Relaxed structures: PbHf0.25Ti0.75O3/Y0.5Bi0.5ScO3 on SrTiO3(001)

Each layer is strained to the substrate's lattice, and an alloy is one ordered cell. In a superlattice, the layers' middles were held while the interfaces relaxed.

A superlattice of the two layers (Bi6Hf3O72Pb11Sc13Ti8Y7), relaxed in r2SCAN:
120
Lattice="5.524 0 0 0 5.524 0 0.0013 -0.0243 48.706" pbc="T T T"
O 3.695 0.959 0.113
O 4.59 3.702 0.132
Pb 2.762 0.173 2.139
O 2.593 2.652 2.112
O 0.149 5.46 2.053
Pb 5.481 2.889 2.178
O 4.119 1.293 3.994
O 4.152 4.056 3.984
Ti 0.009 0.074 4.063
Ti 2.722 2.846 4.061
O 1.386 1.299 4.164
O 1.342 4.065 4.151
O 5.418 5.448 6.031
Pb 2.782 0.126 6.053
O 2.849 2.678 6.091
Pb 5.46 2.849 6.056
O 3.828 1.143 8.14
O 1.153 1.688 8.099
Ti 2.762 2.753 8.115
O 4.372 3.819 8.13
O 1.697 4.363 8.089
Hf 0 5.515 8.115
Pb 0.014 2.751 10.204
O 2.727 2.764 10.159
O 0.034 5.502 10.2
Pb 2.76 5.506 10.204
O 4.219 1.444 12.145
O 1.458 1.292 12.185
Ti 2.763 2.749 12.172
O 1.306 4.054 12.198
O 4.067 4.205 12.158
Ti 0.001 5.511 12.172
O 5.492 -0.005 14.143
Pb 5.511 2.747 14.14
Pb 2.766 5.516 14.139
O 2.799 2.734 14.185
O 1.674 4.332 16.147
O 1.164 1.653 16.165
Ti 2.727 2.759 16.236
O 3.84 1.152 16.3
O 4.354 3.815 16.299
Hf 5.512 5.511 16.254
Pb 2.701 0.082 18.304
O 2.569 2.713 18.295
Pb 5.518 2.808 18.274
O 0.185 5.428 18.342
O 3.984 1.176 20.117
O 4.305 3.95 20.123
Ti 2.813 2.876 20.335
Ti 5.43 0.079 20.386
O 1.276 1.405 20.583
O 1.614 4.3 20.663
O 3.133 2.543 22.188
O 4.971 5.479 22.242
Y 2.685 0.286 22.27
Pb 0.09 2.895 22.296
O 1.251 1.537 23.818
O 1.816 4.47 23.82
Sc 2.774 2.745 24.327
Sc 0.102 5.487 24.357
O 3.899 1.054 24.762
O 4.454 3.863 24.87
O 2.172 3.029 26.344
Y 2.918 5.231 26.306
O 0.74 0.12 26.364
Bi 5.452 2.512 26.352
O 3.841 1.049 27.844
O 4.431 3.864 27.821
Sc 2.78 2.747 28.384
Sc 0.028 5.501 28.39
O 1.134 1.626 28.946
O 1.74 4.445 28.912
Y 2.674 0.261 30.441
O 3.397 2.458 30.423
Bi 0.098 2.966 30.426
O 4.841 5.344 30.421
O 1.106 1.63 31.916
O 1.732 4.454 31.971
Sc 2.763 2.738 32.465
Sc 0.001 5.5 32.465
O 3.795 1.022 32.959
O 4.421 3.845 33.014
O 0.691 0.132 34.495
Bi 5.442 2.51 34.495
O 2.14 3.015 34.495
Y 2.856 5.214 34.495
O 3.795 1.022 36.031
O 4.421 3.845 35.976
Sc 2.763 2.738 36.525
Sc 0.001 5.5 36.525
O 1.732 4.454 37.02
O 1.106 1.63 37.075
Y 2.671 0.261 38.556
O 3.387 2.461 38.556
Bi 0.084 2.966 38.556
O 4.836 5.343 38.556
O 1.109 1.626 40.022
O 1.723 4.446 40.069
Sc 2.76 2.739 40.575
Sc 0.003 5.502 40.569
O 3.797 1.024 41.067
O 4.417 3.851 41.12
O 0.706 0.131 42.58
Bi 5.433 2.515 42.593
O 2.139 3.02 42.586
Y 2.87 5.217 42.609
O 3.828 1.037 44.125
O 4.431 3.854 44.067
Sc 0.044 -0.02 44.576
Sc 2.75 2.745 44.604
O 1.76 4.471 45.081
O 1.146 1.603 45.169
Y 2.675 0.302 46.628
O 3.35 2.503 46.614
O 4.882 5.356 46.622
Bi 0.037 2.979 46.66
O 1.661 4.423 48.149
O 1.117 1.591 48.155
Hf 5.455 0 48.648
Sc 2.794 2.79 48.663
